Relaxed crystal structures

Na2BiInS4 (P2/c), relaxed in r2SCAN+rVV10:
{"group": "P2/c", "cell": {"a": 7.026, "b": 7.871, "c": 6.771, "beta": 108.81}, "sites": [["Bi", "2e", 0, 0.1281, 0.25], ["In", "2e", 0, 0.6216, 0.25], ["Na", "2f", 0.5, 0.3769, 0.25], ["Na", "2f", 0.5, 0.8753, 0.25], ["S", "4g", 0.2365, 0.1388, 0.9857], ["S", "4g", 0.2243, 0.6145, 0.0021]]}

BaBiInS4 (Pnma), relaxed in r2SCAN+rVV10:
{"group": "Pnma", "cell": {"a": 12.156, "b": 4.029, "c": 14.415}, "sites": [["Ba", "4c", 0.758, 0.25, 0.6605], ["In", "4c", 0.4274, 0.25, 0.0982], ["Bi", "4c", 0.4283, 0.25, 0.6125], ["S", "4c", 0.224, 0.25, 0.1648], ["S", "4c", 0.1209, 0.25, 0.4794], ["S", "4c", 0.5223, 0.25, 0.7908], ["S", "4c", 0.4149, 0.25, 0.419]]}

BiInS3 (Pnma), relaxed in r2SCAN+rVV10:
{"group": "Pnma", "cell": {"a": 9.516, "b": 3.86, "c": 12.339}, "sites": [["In", "4c", -0.0199, 0.75, 0.7287], ["Bi", "4c", 0.2132, 0.75, 0.0162], ["S", "4c", 0.2559, 0.25, 0.1673], ["S", "4c", 0.0439, 0.25, 0.8843], ["S", "4c", 0.4317, 0.25, 0.8972]]}

LuBi2InS6 (Pmn21), relaxed in r2SCAN+rVV10:
{"group": "Pmn2_1", "cell": {"a": 3.906, "b": 9.525, "c": 13.051}, "sites": [["Bi", "2a", 0, 0.7754, 0.1544], ["Bi", "2a", 0, 0.2695, 0.3377], ["In", "2a", 0, 0.9096, 0.5352], ["Lu", "2a", 0, 0.4143, 0.96], ["S", "2a", 0, 0.9131, 0.9725], ["S", "2a", 0, 0.4077, 0.522], ["S", "2a", 0, 0.052, 0.7063], ["S", "2a", 0, 0.5578, 0.7838], ["S", "2a", 0, 0.2363, 0.1146], ["S", "2a", 0, 0.7412, 0.3812]]}

LaBiIn2S6 (Pmn21), relaxed in r2SCAN+rVV10:
{"group": "Pmn2_1", "cell": {"a": 4.046, "b": 8.571, "c": 13.763}, "sites": [["Bi", "2a", 0, 0.7565, 0.1544], ["La", "2a", 0, 0.1373, 0.3762], ["In", "2a", 0, 0.8275, 0.5963], ["In", "2a", 0, 0.4162, 0.9464], ["S", "2a", 0, 0.9731, 1.0235], ["S", "2a", 0, 0.3527, 0.5472], ["S", "2a", 0, 0.0086, 0.7407], ["S", "2a", 0, 0.6334, 0.8355], ["S", "2a", 0, 0.3519, 0.1252], ["S", "2a", 0, 0.755, 0.4068]]}

YBiIn2S6 (Pmn21), relaxed in r2SCAN+rVV10:
{"group": "Pmn2_1", "cell": {"a": 3.928, "b": 9.354, "c": 12.663}, "sites": [["Bi", "2a", 0, 0.7327, 0.1544], ["Y", "2a", 0, 0.2809, 0.3474], ["In", "2a", 0, 0.925, 0.5487], ["In", "2a", 0, 0.3942, 0.9637], ["S", "2a", 0, 0.8781, 0.9632], ["S", "2a", 0, 0.434, 0.5326], ["S", "2a", 0, 0.0839, 0.7053], ["S", "2a", 0, 0.5396, 0.7934], ["S", "2a", 0, 0.223, 0.1298], ["S", "2a", 0, 0.7633, 0.3928]]}

Bi2Sc2In2S9 (P21/m), relaxed in r2SCAN+rVV10:
{"group": "P2_1/m", "cell": {"a": 11.068, "b": 3.86, "c": 16.291, "beta": 93.88}, "sites": [["Bi", "2e", 0.1142, 0.25, 0.1045], ["Bi", "2e", 0.138, 0.25, 0.4209], ["Sc", "2e", 0.1344, 0.25, 0.6801], ["In", "2e", 0.5099, 0.25, 0.4034], ["In", "2e", 0.5093, 0.25, 0.7885], ["Sc", "2e", 0.7449, 0.25, 0.0802], ["S", "2e", 0.093, 0.25, 0.9445], ["S", "2e", 0.3633, 0.25, 0.6588], ["S", "2e", 0.3753, 0.25, 0.2597], ["S", "2e", 0.4037, 0.25, 0.9142], ["S", "2e", 0.6289, 0.25, 0.5445], ["S", "2e", 0.7267, 0.25, 0.9182], ["S", "2e", 0.8411, 0.25, 0.2218], ["S", "2e", 0.8993, 0.25, 0.4324], ["S", "2e", 0.9016, 0.25, 0.691]]}

Lu2Bi2In2S9 (P21/m), relaxed in r2SCAN+rVV10:
{"group": "P2_1/m", "cell": {"a": 11.173, "b": 3.923, "c": 16.504, "beta": 93.4}, "sites": [["Bi", "2e", 0.1061, 0.25, 0.1049], ["Bi", "2e", 0.1384, 0.25, 0.422], ["Lu", "2e", 0.1344, 0.25, 0.6803], ["In", "2e", 0.5067, 0.25, 0.4051], ["In", "2e", 0.5138, 0.25, 0.7836], ["Lu", "2e", 0.7366, 0.25, 0.0756], ["S", "2e", 0.0951, 0.25, 0.9475], ["S", "2e", 0.3683, 0.25, 0.6574], ["S", "2e", 0.3749, 0.25, 0.2639], ["S", "2e", 0.4167, 0.25, 0.9116], ["S", "2e", 0.6284, 0.25, 0.542], ["S", "2e", 0.7348, 0.25, 0.9106], ["S", "2e", 0.8452, 0.25, 0.2178], ["S", "2e", 0.9015, 0.25, 0.4347], ["S", "2e", 0.8949, 0.25, 0.6872]]}

BiIn2SbS6 (Pmn21), relaxed in r2SCAN+rVV10:
{"group": "Pmn2_1", "cell": {"a": 3.87, "b": 9.299, "c": 13.237}, "sites": [["Bi", "2a", 0, 0.7725, 0.1544], ["Sb", "2a", 0, 0.2683, 0.3524], ["In", "2a", 0, 0.9026, 0.5421], ["In", "2a", 0, 0.4049, 0.9536], ["S", "2a", 0, 0.9127, 0.9782], ["S", "2a", 0, 0.4061, 0.5171], ["S", "2a", 0, 0.0504, 0.7091], ["S", "2a", 0, 0.5665, 0.7937], ["S", "2a", 0, 0.2533, 0.1126], ["S", "2a", 0, 0.7466, 0.3807]]}
